Relaxed surfaces of ThGe (Fm-3m)

Miller indices refer to the conventional cell with roughly a = 6.0 Å. A slab's termination, or an adsorbate's site, needn't be the most stable one. Unless it was free, the lattice is the bulk crystal's, which may come from another functional.

A (100) slab (5 Ge and 5 Th atoms), relaxed in r2SCAN+rVV10:
10
Lattice="4.2929 0 0 0 4.2929 0 0 0 27.7622" pbc="T T F"
Ge 2.146 2.146 7.783
Th 0 0 7.913
Ge 0 0 10.847
Th 2.146 2.146 10.847
Th 0 0 13.881
Ge 2.146 2.146 13.881
Ge 0 0 16.915
Th 2.146 2.146 16.915
Th 0 0 19.849
Ge 2.146 2.146 19.979
